Relaxed structures: amorphous Si73H27 at 2.046 g/cm³

A learned potential made each cell by melting and quenching, and DFT then relaxed it at 0 K.

A cell of the glass, at a fixed density (H34Si91), relaxed in r2SCAN+rVV10:
125
Lattice="12.81 0 0 0 12.81 0 0 0 12.81" pbc="T T T"
Si 10.215 0.774 0.174
Si 1.215 6.533 0.387
Si 1.74 8.815 0.379
H 0.439 9.544 0.479
Si 4.356 3.861 0.591
Si 10.111 7.806 0.808
Si 5.118 10.107 0.809
Si 8.805 3.833 0.893
Si 2.647 0.243 1
H 10.275 4.005 1.114
Si 6.227 0.758 1.21
H 8.198 5.115 1.367
Si 10.861 9.944 1.592
Si 0.293 3.091 1.835
Si 6.209 7.331 2.067
Si 3.272 9.184 2.086
Si 3.771 11.427 2.142
Si 7.673 2.238 2.264
Si 6.86 9.589 2.313
Si 10.929 1.583 2.366
Si 1.111 5.304 2.367
Si 1.749 1.436 2.721
Si 4.008 7.061 2.671
Si 8.907 10.838 2.672
Si 9.495 6.791 2.887
Si 4.435 3.813 3.003
Si 8.975 0.446 3.211
Si 5.257 0.048 3.269
Si 12.243 9.062 3.311
H 0.782 9.699 3.278
Si 12.648 0.414 3.385
Si 7.415 5.933 3.476
H 9.469 8.029 3.749
H 12.405 11.784 3.717
Si 6.626 3.692 3.803
Si 12.778 6.763 3.807
Si 3.718 1.724 3.932
Si 2.464 4.597 4.148
H 9.124 10.379 4.09
Si 10.594 3.146 4.185
Si 10.886 5.515 4.261
Si 6.065 9.921 4.472
H 11.574 9.451 4.585
H 4.586 9.758 4.6
H 1.902 11.528 4.588
Si 4.175 5.959 4.706
H 9.24 3.078 4.849
Si 12.355 1.88 5.182
Si 6.386 12.083 5.225
Si 8.535 0.304 5.518
H 2.2 8.255 5.538
Si 7.517 6.536 5.739
Si 1.11 3.52 5.78
Si 1.094 7.295 5.801
H 0.444 10.001 5.771
Si 1.243 11.237 5.901
Si 6.071 3.128 6.098
Si 9.85 6.481 6.149
H 10.213 7.927 6.051
H 0.14 4.585 6.175
Si 6.98 8.73 6.21
Si 4.082 1.684 6.266
Si 5.641 5.396 6.548
H 10.281 10.507 6.529
Si 12.489 0.026 6.626
H 1.668 6.175 6.584
H 0.041 7.938 6.637
Si 10.274 11.989 6.707
H 3.612 9.419 6.827
H 8.14 9.472 6.778
Si 7.994 2.108 7.012
Si 4.78 12.351 6.976
H 10.723 3.882 7.062
H 5.883 8.777 7.213
Si 3.061 10.726 7.285
H 10.327 6.045 7.485
Si 2.272 2.515 7.554
Si 9.842 3.204 8.055
H 0.201 4.673 8.319
H 4.026 7.518 8.263
H 1.566 7.673 8.353
Si 0.591 1.029 8.534
Si 5.033 6.463 8.576
Si 7.6 0.78 8.885
H 9.22 9.595 8.915
Si 9.716 12.625 8.871
H 6.688 9.538 8.991
H 6.274 7.143 9.05
H 8.588 6.029 9.249
Si 5.582 12.41 9.19
Si 11.176 1.636 9.296
H 10.985 7.67 9.498
Si 3.401 3.007 9.55
Si 2.636 10.629 9.58
Si 9.236 4.779 9.738
Si 0.397 5.037 9.754
Si 1.251 7.295 9.757
H 12.568 11.023 9.777
Si 9.558 10.62 9.946
Si 6.118 10.289 10.144
Si 1.856 12.69 10.231
Si 4.345 5.038 10.289
Si 4.02 0.927 10.461
Si 12.008 8.077 10.516
H 8.834 7.888 10.75
Si 11.663 10.368 10.782
Si 7.445 1.642 11.001
Si 1.658 3.53 10.988
Si 11.194 4.822 10.985
Si 2.645 8.754 11.017
H 5.967 1.899 11.073
Si 11.108 2.446 11.484
Si 8.037 3.808 11.508
Si 4.931 8.864 11.618
Si 7.945 10.596 11.596
Si 5.993 4.85 11.948
Si 2.815 5.162 12.139
Si 8.342 8.267 12.115
Si 0.387 2.243 12.437
Si 11.749 6.645 12.369
Si 0.894 12.758 12.378
Si 6.323 7.122 12.53
Si 7.968 12.772 12.613
Si 4.328 1.505 12.787
Si 11.656 11.606 12.791

A cell of the glass, at a fixed density (H34Si92), relaxed in r2SCAN+rVV10:
126
Lattice="12.8561 0 0 0 12.8561 0 0 0 12.8561" pbc="T T T"
H 5.311 8.339 0.233
Si 1.238 9.6 0.21
Si 3.114 4.122 0.261
H 9.687 1.27 0.499
H 12.726 9.042 0.488
Si 3.148 12.341 0.451
H 8.166 12.592 0.522
Si 8.651 9.346 0.632
H 11.336 11.299 0.573
Si 12.343 12.392 0.664
H 0.012 5.213 0.864
Si 11.082 1.502 0.965
Si 5.047 3.086 1.002
Si 8.278 5 1.014
H 5.353 10.08 1.046
Si 11.998 6.412 1.1
Si 5.199 11.546 1.15
Si 1.398 2.882 1.305
H 7.346 9.564 1.3
Si 2.478 7.999 1.423
Si 3.375 1.522 1.5
H 9.745 9.808 1.527
Si 1.328 11.47 1.785
H 3.621 8.533 2.216
H 11.537 9.974 2.174
Si 10.274 5.397 2.316
H 11.029 2.03 2.355
Si 6.544 4.192 2.482
Si 0.542 7.564 2.618
H 5.323 11.866 2.597
H 7.84 11.019 2.791
Si 12.812 9.804 2.933
H 7.853 7.365 2.984
H 5.751 5.304 3.071
H 10.354 12.808 3.396
H 8.654 2.089 3.524
Si 0.699 3.016 3.624
Si 9.17 7.032 3.614
H 3.66 4.348 3.669
Si 3.828 1.19 3.773
Si 2.15 12.449 3.931
H 6.671 12.725 3.877
Si 11.596 4.409 4.043
Si 7.496 2.765 4.198
Si 8.165 10.687 4.197
Si 3.011 3.257 4.467
Si 12.846 6.311 4.496
Si 9.818 9.074 4.598
Si 11.184 12.609 4.62
Si 0.363 0.89 4.655
Si 6.034 0.943 4.684
H 8.799 6.232 4.825
H 2.767 9.498 4.771
H 8.669 11.919 4.847
H 6.174 6.072 4.864
Si 11.749 10.344 4.884
H 3.553 7.078 5.054
H 11.913 7.301 5.149
H 6.304 8.489 5.387
Si 2.777 10.839 5.444
Si 6.607 9.923 5.686
Si 8.178 3.852 6.227
Si 10.589 4.385 6.234
Si 6.612 5.578 6.194
Si 1.119 5.508 6.368
Si 3.105 6.733 6.438
H 8.682 0.46 6.452
Si 10.165 0.42 6.635
Si 4.79 11.003 6.579
Si 3.855 3.285 6.705
Si 0.449 1.481 6.949
Si 9.503 8.61 6.875
Si 5.925 0.129 6.957
Si 12.279 10.087 7.113
Si 11.187 2.429 7.297
Si 1.675 3.387 7.321
Si 7.79 7.131 7.312
Si 4.652 5.306 7.438
Si 1.659 10.43 7.421
Si 12.059 5.931 7.634
Si 8.015 10.214 7.617
Si 2.628 8.41 7.895
Si 5.172 1.927 8.126
Si 11.441 8.14 8.076
Si 11.071 11.765 8.244
Si 7.337 2.938 8.31
Si 4.54 9.592 8.473
Si 7.682 12.364 8.503
Si 6.629 8.639 8.576
Si 0.103 0.142 8.929
Si 8.777 1.446 9.424
Si 8.326 6.349 9.38
Si 10.751 2.814 9.586
Si 1.377 3.551 9.592
Si 1.662 11.418 9.561
Si 0.256 5.558 9.715
H 9.786 6.161 9.664
Si 4.792 5.049 9.81
Si 1.837 7.437 9.827
Si 7.078 4.547 10.021
Si 10.466 10.739 10.315
Si 4.545 1.516 10.423
Si 12.736 1.932 10.415
Si 11.61 8.701 10.389
Si 4.828 10.541 10.569
Si 6.856 11.634 10.638
Si 0.991 9.425 10.745
H 8.232 1.203 10.793
Si 3.33 3.457 10.818
Si 3.854 6.882 10.836
Si 7.509 8.03 10.837
Si 3.364 12.314 10.947
Si 11.466 4.689 11.154
Si 8.46 10.102 11.259
H 11.015 11.735 11.278
H 9.246 3.002 11.648
Si 5.309 8.485 11.603
Si 10.873 6.886 11.928
Si 7.919 3.578 11.992
H 0.051 12.592 12.146
Si 6.19 1.998 12.177
H 1.31 6.277 12.294
Si 12.438 2.86 12.537
Si 6.821 12.689 12.732
Si 2.738 6.325 12.76
Si 8.678 7.115 12.771

A cell of the glass, at a fixed density (H34Si92), relaxed in r2SCAN+rVV10:
126
Lattice="12.8561 0 0 0 12.8561 0 0 0 12.8561" pbc="T T T"
Si 1.604 3.153 0.042
Si 3.68 9.928 0.247
Si 8.011 0.686 0.251
Si 3.33 4.754 0.352
Si 11.477 12.076 0.454
Si 10.098 6.498 0.587
Si 0.862 12.797 0.64
Si 10.245 1.159 0.797
Si 4.267 1.273 0.784
Si 6.948 4.065 1.03
Si 5.034 8.186 1.029
H 8.074 3.071 1.055
Si 0.386 9.169 1.079
Si 11.664 4.863 1.189
Si 6.166 0.134 1.521
Si 1.893 10.901 1.456
H 9.917 7.503 1.67
Si 3.548 6.568 1.847
Si 0.696 1.961 1.867
Si 11.336 10.252 1.924
Si 9.03 9.89 1.988
Si 11.32 2.715 2.203
H 5.953 8.483 2.175
H 8.566 11.245 2.433
Si 1.542 7.629 2.48
H 4.793 10.725 2.682
Si 4.303 2.206 2.919
Si 0.159 5.76 2.866
H 6.474 12.648 2.936
H 8.56 8.939 3.024
Si 6.03 3.828 3.178
H 4.201 6.264 3.151
H 7.986 7.026 3.437
H 11.294 8.193 3.403
H 8.809 4.765 3.486
Si 2.103 2.331 3.674
H 10.981 2.782 3.654
H 4.77 1.069 3.763
Si 1.55 11.175 3.78
H 7.125 3.095 3.87
Si 11.186 6.785 3.878
Si 12.063 11.169 3.927
H 11.562 12.579 3.933
H 5.756 5.047 3.983
Si 4.63 10.048 3.993
H 2.865 5.252 4.146
Si 8.973 6.122 4.083
Si 1.578 4.531 4.332
Si 2.478 9.087 4.296
H 5.837 9.241 4.3
Si 2.104 0.326 4.906
H 7.02 1.164 4.95
H 9.957 9.17 4.968
H 4.611 11.156 5.007
H 8.954 2.922 5.332
H 0.743 7.271 5.313
H 8.782 12.261 5.274
H 4.883 2.206 5.594
H 3.357 0.229 5.718
H 11.981 1.012 5.7
H 11.066 3.893 5.723
H 5.599 7.507 5.675
Si 10.927 10.096 5.671
H 4.13 5.615 5.852
Si 12.281 6.763 5.856
Si 6.282 1.917 5.993
H 6.91 3.224 6.276
Si 9.714 3.715 6.337
Si 0.402 0.684 6.405
Si 0.682 4.876 6.447
Si 8.787 5.884 6.399
Si 4.538 6.884 6.512
Si 9.269 11.521 6.483
Si 2.767 8.476 6.582
H 7.355 5.827 6.805
Si 7.575 9.909 6.934
H 3.925 3.652 7.067
Si 11.727 8.563 7.224
Si 5.67 11.23 7.192
Si 0.971 2.744 7.305
Si 0.213 11.618 7.696
Si 6.05 0.572 7.848
Si 3.741 10.187 7.843
Si 9.868 7.353 7.931
H 7.293 3.739 8.11
Si 0.984 8.231 8.138
Si 9.753 0.124 8.248
Si 10.109 2.445 8.244
Si 3.089 3.177 8.221
Si 1.225 5.97 8.467
Si 5.23 6.225 8.645
Si 12.29 2.828 8.927
Si 8.268 8.73 8.999
Si 2.113 11.387 9.005
Si 4.398 1.516 9.185
Si 6.72 4.527 9.229
Si 6.906 10.759 9.204
Si 7.748 0.051 9.382
Si 3.221 5.268 9.369
Si 11.625 12.213 9.401
Si 10.468 6.141 9.794
Si 12.454 4.948 9.853
Si 4.789 9.636 9.867
Si 6.285 7.853 9.965
Si 1.464 9.387 10.075
Si 12.613 1.165 10.447
Si 9.331 2.884 10.414
Si 5.68 2.897 10.536
Si 3.3 12.815 10.468
Si 8.56 5.043 10.58
Si 9.416 9.446 10.999
Si 7.533 1.594 11.057
Si 3.143 8.439 11.338
Si 11.185 10.948 11.268
Si 2.858 6.152 11.452
Si 10.824 7.622 11.515
Si 4.774 11.33 11.555
Si 1.74 1.107 11.702
Si 12.64 9.104 11.665
Si 11.102 2.276 11.785
Si 12.559 4.135 12.049
Si 6.647 7.656 12.29
Si 5.097 3.282 12.721
Si 7.986 5.795 12.729
Si 6.813 11.515 12.712
Si 7.957 9.539 12.782

A cell of the glass, at a fixed density (H34Si92), relaxed in r2SCAN+rVV10:
126
Lattice="12.8561 0 0 0 12.8561 0 0 0 12.8561" pbc="T T T"
Si 5.67 0.801 0.007
Si 9.038 3.449 0.01
Si 9.027 5.75 0.013
H 12.074 1.309 0.112
H 6.492 9.659 0.059
H 2.936 4.308 0.206
Si 11.478 8.333 0.593
Si 3.311 1.025 0.656
Si 5.961 4.565 0.714
H 12.79 3.481 0.799
Si 0.1 4.949 0.756
H 1.705 8.283 0.764
Si 7.558 12.609 0.89
Si 0.528 11.215 1.205
Si 9.318 8.938 1.337
Si 3.841 4.277 1.389
Si 11.698 1.329 1.548
Si 5.071 7.52 1.643
Si 0.645 8.943 1.594
H 7.206 11.339 1.575
H 5.031 8.973 1.98
Si 9.866 2.679 2.067
Si 8.788 6.791 2.068
H 3.482 7.375 2.137
Si 11.399 11.998 2.134
Si 2.324 12.337 2.19
H 0.073 1.783 2.26
H 5.417 11.282 2.252
H 6.886 2.407 2.442
Si 7.99 1.376 2.464
Si 3.152 2.442 2.529
Si 6.633 5.997 2.573
Si 3.141 5.907 2.818
Si 0.865 5.362 2.917
Si 9.769 10.561 2.942
H 8.603 11.433 3.234
Si 4.342 11.7 3.19
H 7.121 9.66 3.324
Si 10.213 6.202 3.799
Si 0.916 8.716 3.874
Si 4.362 1.131 4.004
Si 1.498 3.35 4.003
Si 10.094 3.88 4.095
Si 12.497 6.778 4.24
Si 11.961 12.519 4.358
Si 2.205 0.318 4.494
H 11.436 3.482 4.626
Si 8.037 0.851 4.67
Si 6.592 9.668 4.715
Si 6.157 5.872 4.895
Si 0.317 1.585 4.963
Si 3.829 6.098 5.017
Si 10.523 9.625 4.971
H 6.774 0.173 5.078
Si 4.35 10.246 5.057
Si 2.86 8.306 5.185
Si 12.755 10.41 5.151
H 2.203 11.908 5.307
Si 9.447 7.613 5.461
Si 9.943 12.774 5.589
Si 8.61 2.903 5.668
Si 4.825 2.559 5.826
Si 2.938 4.007 5.896
Si 7.115 7.754 5.894
Si 6.669 4.025 6.245
Si 0.006 6.353 6.517
Si 7.735 10.693 6.471
H 0.264 4.889 6.692
Si 9.938 10.856 6.842
H 10.085 5.241 7.006
Si 12.251 1.703 7.091
Si 10.625 6.634 7.144
Si 4.267 11.419 7.143
H 6.539 0.609 7.189
Si 9.874 1.623 7.193
Si 1.652 7.96 7.202
Si 5.052 0.804 7.304
Si 0.699 10.098 7.347
H 12.531 0.265 7.43
Si 6.036 8.226 8.042
Si 6.213 10.592 8.151
Si 2.294 4.114 8.259
H 10.112 3.867 8.43
Si 11.61 10.786 8.508
Si 6.683 4.68 8.552
H 2.192 5.569 8.584
Si 3.537 8.394 8.563
Si 2.662 10.634 8.617
Si 0.296 3.028 8.722
H 2.015 0.537 8.822
H 5.233 4.996 8.803
Si 8.644 1.034 9.199
Si 9.823 7.336 9.172
Si 7.525 6.8 9.274
Si 5.016 1.571 9.461
Si 11.17 3.979 9.474
H 12.73 6.622 9.666
Si 7.369 11.891 9.694
Si 1.003 1.086 9.786
Si 7.029 2.718 9.84
H 3.534 7.714 9.896
Si 10.491 9.411 9.966
Si 3.491 3.176 10.117
Si 12.113 12.468 10.117
Si 11.464 6.104 10.269
H 4.268 4.254 10.801
H 4.418 11.517 10.822
Si 5.436 12.614 10.825
Si 10.202 0.668 10.923
H 0.441 8.229 10.969
Si 8.822 10.658 11.013
H 1.832 11.143 11.25
Si 10.691 2.833 11.365
H 4.236 6.491 11.465
Si 12.255 9.181 11.456
Si 2.147 1.946 11.626
Si 7.466 7.003 11.598
Si 0.417 11.235 11.732
H 12.003 3.084 11.993
H 1.143 2.847 12.237
Si 6.856 2.81 12.256
Si 5.362 6.497 12.435
Si 7.803 9.16 12.395
Si 11.279 6.189 12.587
H 1.21 5.274 12.67
Si 9.597 12.116 12.654

A cell of the glass, at a fixed density (H34Si92), relaxed in r2SCAN+rVV10:
126
Lattice="12.8561 0 0 0 12.8561 0 0 0 12.8561" pbc="T T T"
H 6.15 0.011 0.24
Si 3.861 2.396 0.241
Si 0.039 3.086 0.284
Si 10.865 8.216 0.296
Si 10.332 11.606 0.601
H 2.267 10.888 0.658
Si 12.599 6.757 0.785
H 5.978 4.497 0.948
H 7.371 11.567 0.914
Si 1.434 12.105 0.881
H 7.477 2.838 1.059
Si 6.422 5.923 1.131
Si 8.656 2.055 1.541
H 2.211 0.149 1.785
Si 8.605 5.853 1.85
Si 3.155 5.577 1.884
Si 8.436 11.322 1.937
Si 12.238 11.707 1.92
Si 9.496 7.984 2.172
Si 5.435 9.103 2.222
Si 3.054 3.248 2.304
H 1.881 6.218 2.281
Si 0.633 2.64 2.589
Si 4.945 6.862 2.624
H 1.029 9.17 2.825
Si 7.715 9.322 2.865
H 4.569 10.014 3.022
Si 8.295 0.421 3.198
Si 9.929 3.175 3.183
Si 12.604 6.405 3.213
Si 12.64 9.874 3.294
H 5.879 11.61 3.338
Si 12.356 0.53 3.546
Si 12.002 4.198 3.635
H 3.457 0.101 3.753
Si 11.149 8.164 3.844
Si 8.364 4.721 3.896
H 5.496 6.649 4.111
Si 10.231 1.181 4.314
Si 4.23 3.018 4.303
H 2.767 7.133 4.416
Si 6.387 12.555 4.377
H 1.8 11.67 4.563
Si 4.271 0.726 4.844
Si 1.623 6.242 4.77
Si 6.338 3.888 4.905
Si 0.335 11.497 4.868
H 1.393 3.052 4.994
Si 7.725 9.019 5.184
Si 2.445 4.033 5.444
Si 5.929 7.531 5.526
H 3.181 9.958 5.475
H 6.927 2.696 5.595
Si 9.556 5.701 5.681
Si 9.811 8.015 5.743
H 4.621 8.232 5.664
Si 11.468 4.339 6.008
Si 7.527 11.237 5.98
Si 9.887 11.27 6.01
H 10.8 3.052 6.358
Si 10.212 0.666 6.552
Si 5.949 5.476 6.611
Si 2.827 10.564 6.798
Si 3.269 0.012 6.875
Si 1.128 6.731 6.978
Si 0.522 10.551 7.031
H 9.089 1.377 7.261
Si 8.09 5.483 7.413
H 6.521 2.794 7.662
Si 2.046 3.523 7.727
H 6.426 8.341 7.751
Si 1.521 1.281 7.942
Si 0.093 4.837 7.855
Si 12.783 8.455 7.897
Si 12.047 0.875 8.029
Si 10.461 8.32 7.978
Si 6.655 11.483 8.13
Si 10.07 10.62 8.258
Si 4.927 0.13 8.496
Si 4.769 5.766 8.629
Si 2.846 7.142 8.551
Si 3.597 9.339 8.616
Si 5.896 9.379 8.724
Si 12.163 11.526 8.735
Si 5.688 2.285 8.786
H 2.104 11.69 9.048
Si 9.079 4.578 9.149
Si 3.901 3.742 9.206
H 10.483 3.361 9.39
Si 10.214 6.598 9.537
Si 8.422 11.568 9.636
Si 10.94 1.906 9.809
H 7.411 7.119 9.785
Si 12.284 5.656 10.035
Si 0.963 7.435 9.965
H 6.408 9.005 10.067
Si 2.617 10.811 10.166
Si 2.012 1.15 10.277
H 0.668 3.845 10.271
Si 6.418 6.146 10.288
Si 8.9 0.849 10.469
Si 3.958 12.737 10.618
Si 6.947 2.131 10.737
Si 0.278 10.826 10.741
H 10.291 9.862 10.751
H 8.044 10.749 10.827
Si 7.758 4.306 11.055
Si 1.499 3.169 11.322
Si 3.546 4.106 11.499
Si 0.596 0.007 11.712
Si 9.436 7.193 11.662
H 8.189 8.019 11.741
Si 11.208 10.107 11.904
Si 11.725 1.511 11.974
Si 5.447 0.942 12.168
Si 5.507 7.105 12.191
Si 1.487 7.579 12.266
H 4.055 9.897 12.291
H 6.452 10.207 12.258
Si 11.752 4.951 12.363
Si 3.379 6.196 12.49
Si 9.371 5.058 12.633
Si 9.664 0.817 12.688
H 2.655 1.542 12.848
H 1.926 8.909 12.788
Si 5.354 9.344 12.761

A cell of the glass, at a fixed density (H34Si92), relaxed in r2SCAN+rVV10:
126
Lattice="12.8561 0 0 0 12.8561 0 0 0 12.8561" pbc="T T T"
Si 10.283 1.314 0.046
H 4.398 8.576 0.339
H 0.515 9.012 0.416
Si 4.734 12.205 0.492
Si 1.614 10.014 0.561
Si 7.013 12.52 0.732
H 8.957 3.685 0.769
H 2.018 4.862 0.838
Si 1.356 1.217 0.888
Si 3.676 1.361 0.968
H 11.011 4.33 0.965
Si 7.521 3.497 1.12
H 12.017 11.684 1.054
H 6.135 6.277 1.247
H 10.873 7.466 1.152
Si 0.581 11.933 1.435
H 12.719 5.696 1.521
Si 3.497 8.981 1.478
H 4.159 6.03 1.767
Si 1.006 4.825 1.917
H 11.845 2.518 1.988
Si 7.173 10.648 2.135
Si 7.374 1.419 2.231
Si 6.886 5.429 2.208
Si 9.63 0.892 2.331
Si 4.801 10.66 2.349
H 9.692 12.243 2.309
Si 0.407 2.628 2.456
H 8.093 6.246 2.53
Si 10.579 7.512 2.618
Si 3.667 7.051 2.747
H 9.434 4.307 3.038
Si 8.724 9.09 3.079
Si 3.862 1.764 3.266
H 7.375 11.505 3.358
Si 10.198 5.419 3.672
Si 2.138 5.64 3.726
Si 1.317 9.546 3.721
Si 0.678 11.806 3.751
Si 12.331 8.176 4.148
Si 6.029 1.372 4.16
Si 3.663 3.905 4.223
Si 5.82 4.896 4.223
Si 2.645 0.114 4.417
Si 10.58 1.371 4.417
H 6.078 9.816 4.404
Si 5.13 7.095 4.603
Si 4.135 11.203 4.585
Si 12.613 2.475 4.682
Si 6.933 8.601 4.66
Si 9.81 10.434 4.664
H 7.832 6.878 4.796
Si 11.468 12.09 4.839
Si 11.906 4.634 5.026
Si 0.532 6.368 5.202
Si 6.901 3.138 5.436
Si 9.141 6.514 5.432
Si 5.993 12.291 5.521
Si 10.598 8.465 5.678
Si 2.597 9.705 5.686
Si 9.009 2.215 5.99
Si 8.104 11.317 5.959
H 11.16 4.549 6.314
Si 3.709 7.754 6.391
Si 3.609 3.193 6.47
Si 2.725 1.029 6.562
Si 0.472 1.573 6.711
Si 7.532 9.231 6.863
Si 12.303 12.296 7.01
Si 1.846 6.537 7.123
Si 8.539 0.287 7.301
Si 5.696 3.49 7.424
Si 1.285 10.782 7.423
Si 8.451 5.749 7.538
Si 9.6 3.721 7.692
Si 6.238 0.055 7.811
Si 10.975 8.822 7.903
Si 2.355 4.42 7.973
H 11.864 5.887 8.046
Si 2.89 12.259 8.233
Si 4.922 7.465 8.35
Si 8.902 7.881 8.338
Si 6.272 5.545 8.372
Si 0.478 3.129 8.461
Si 10.442 12.53 8.485
Si 11.528 4.565 8.667
Si 6.072 9.423 8.664
Si 5.506 1.839 9.039
Si 4.957 11.405 9.029
H 3.214 4.704 9.161
Si 1.368 7.427 9.25
Si 9.935 10.426 9.299
H 3.934 7.212 9.443
Si 0.969 9.765 9.515
Si 12.028 7.797 9.65
Si 9.202 2.911 9.776
Si 7.994 9.252 9.995
Si 10.846 1.243 10.107
Si 0.285 1.601 10.215
Si 3.498 1.99 10.243
Si 2.089 0.134 10.292
Si 7.28 1.934 10.564
Si 11.695 9.843 10.678
Si 10.438 4.618 10.771
Si 6.473 5.562 10.761
H 8.803 11.975 11.038
H 9.809 5.931 11.096
H 7.714 6.31 11.104
H 2.879 5.431 11.203
H 5.353 6.416 11.255
Si 2.26 6.769 11.286
Si 2.194 10.798 11.25
Si 4.519 11 11.315
H 7.984 9.025 11.472
H 5.273 9.735 11.576
H 3.276 7.768 11.695
Si 8.359 0.306 11.837
H 1.468 3.87 11.909
Si 6.408 3.539 11.959
H 11.749 10.112 12.14
Si 0.529 2.753 12.17
Si 4.186 2.982 12.25
H 1.141 6.763 12.267
Si 11.225 3.469 12.63
H 11.408 0.345 12.75
H 3.501 4.224 12.685
